Relaxed crystal structures

Bi2CoMnO6 (P21/c), relaxed in r2SCAN:
{"group": "P2_1/n", "cell": {"a": 5.358, "b": 5.651, "c": 7.699, "beta": 89.96}, "sites": [["Bi", "4e", 0.9922, 0.0579, 0.2406], ["Co", "2c", 0, 0.5, 0], ["Mn", "2b", 0.5, 0, 0], ["O", "4e", 0.0851, 0.4696, 0.2588], ["O", "4e", 0.6948, 0.2775, 0.0487], ["O", "4e", 0.2033, 0.1879, 0.9682]]}

Bi2CoTcO6 (P21/c), relaxed in r2SCAN:
{"group": "P2_1/n", "cell": {"a": 5.448, "b": 5.807, "c": 7.812, "beta": 89.76}, "sites": [["Bi", "4e", 0.9891, 0.0499, 0.249], ["Co", "2c", 0, 0.5, 0], ["Tc", "2b", 0.5, 0, 0], ["O", "4e", 0.1081, 0.4663, 0.2529], ["O", "4e", 0.6785, 0.2979, 0.0521], ["O", "4e", 0.1887, 0.183, 0.9548]]}

Bi2Ni3Mn2O12 (R-3), relaxed in r2SCAN:
{"group": "R-3", "cell": {"a": 5.126, "c": 26.134}, "sites": [["Ni", "3a", 0, 0, 0], ["Ni", "6c", 0, 0, 0.8452], ["Mn", "6c", 0, 0, 0.4215], ["Bi", "6c", 0, 0, 0.732], ["O", "18f", 0.2948, 0.9379, 0.0418], ["O", "18f", 0.6397, 1.0089, 0.1234]]}

Bi2Ni3Mn2O12 (R3), relaxed in r2SCAN:
{"group": "R3", "cell": {"a": 5.134, "c": 26.453}, "sites": [["Mn", "3a", 0, 0, 0], ["Mn", "3a", 0, 0, 0.8395], ["Ni", "3a", 0, 0, 0.1584], ["Ni", "3a", 0, 0, 0.7405], ["Ni", "3a", 0, 0, 0.2585], ["Bi", "3a", 0, 0, 0.4129], ["Bi", "3a", 0, 0, 0.5874], ["O", "9b", 0.3151, 0.0122, 0.0398], ["O", "9b", 0.678, -0.0132, 0.9609], ["O", "9b", 0.6679, 0.0405, 0.1265], ["O", "9b", 0.3113, 0.9671, 0.8743]]}

BiMnRuO6 (P42nm), relaxed in r2SCAN:
{"group": "P4_2nm", "cell": {"a": 4.705, "c": 9.421}, "sites": [["Bi", "2a", 0, 0, 0], ["Mn", "2a", 0, 0, 0.3318], ["Ru", "2a", 0, 0, 0.6671], ["O", "4c", 0.1709, 0.1709, 0.4934], ["O", "4c", 0.2054, 0.2054, 0.1865], ["O", "4c", 0.2056, 0.2056, 0.8183]]}

Bi4Mn2Fe2O11 (P1), relaxed in r2SCAN:
{"group": "P1", "cell": {"a": 5.651, "b": 5.747, "c": 7.939, "alpha": 89.04, "beta": 89.31, "gamma": 88.76}, "sites": [["Bi", "1a", 0, 0.556, 0.278], ["Bi", "1a", 0.5013, 0.081, 0.2727], ["Bi", "1a", 0.0029, 0.5273, 0.7716], ["Bi", "1a", 0.4868, 0.0708, 0.7607], ["Fe", "1a", -0.0155, -0.0076, 0.0014], ["Fe", "1a", 0.4974, 0.5205, 0.4923], ["Mn", "1a", 0.4997, 0.5215, -0.0172], ["Mn", "1a", -0.0079, -0.0022, 0.4757], ["O", "1a", 0.2004, 0.2351, 0.9062], ["O", "1a", 0.7071, 0.1983, -0.001], ["O", "1a", 0.0711, 0.9479, 0.2273], ["O", "1a", 0.7934, 0.716, -0.0304], ["O", "1a", 0.2391, 0.7704, 0.8927], ["O", "1a", 0.7139, 0.7704, 0.4413], ["O", "1a", 0.1765, 0.6685, 0.5055], ["O", "1a", 0.5482, 0.4504, 0.7251], ["O", "1a", 0.2926, 0.1657, 0.5148], ["O", "1a", 0.7604, 0.2689, 0.4272], ["O", "1a", 0.3992, 0.4577, 0.2346]]}

Bi2CoTcO6 (R3), relaxed in r2SCAN:
{"group": "R3", "cell": {"a": 5.654, "c": 13.795}, "sites": [["Bi", "3a", 0, 0, 0], ["Bi", "3a", 0, 0, 0.498], ["Co", "3a", 0, 0, 0.2265], ["Tc", "3a", 0, 0, 0.7189], ["O", "9b", 0.4308, 0.03, 0.9563], ["O", "9b", 0.9856, 0.572, 0.4549]]}

Bi2RuOsO8 (P-1), relaxed in r2SCAN:
{"group": "P-1", "cell": {"a": 6.448, "b": 4.84, "c": 5.399, "alpha": 90.04, "beta": 103.92, "gamma": 112.36}, "sites": [["Bi", "2i", -0.0048, 0.2552, 0.2447], ["Ru", "1e", 0.5, 0.5, 0], ["Os", "1f", 0.5, 0, 0.5], ["O", "2i", 0.3894, 0.2334, 0.6831], ["O", "2i", 0.3833, 0.1442, 0.1835], ["O", "2i", 0.1905, 0.4959, 0.9592], ["O", "2i", 0.1951, 0.6873, 0.4632]]}
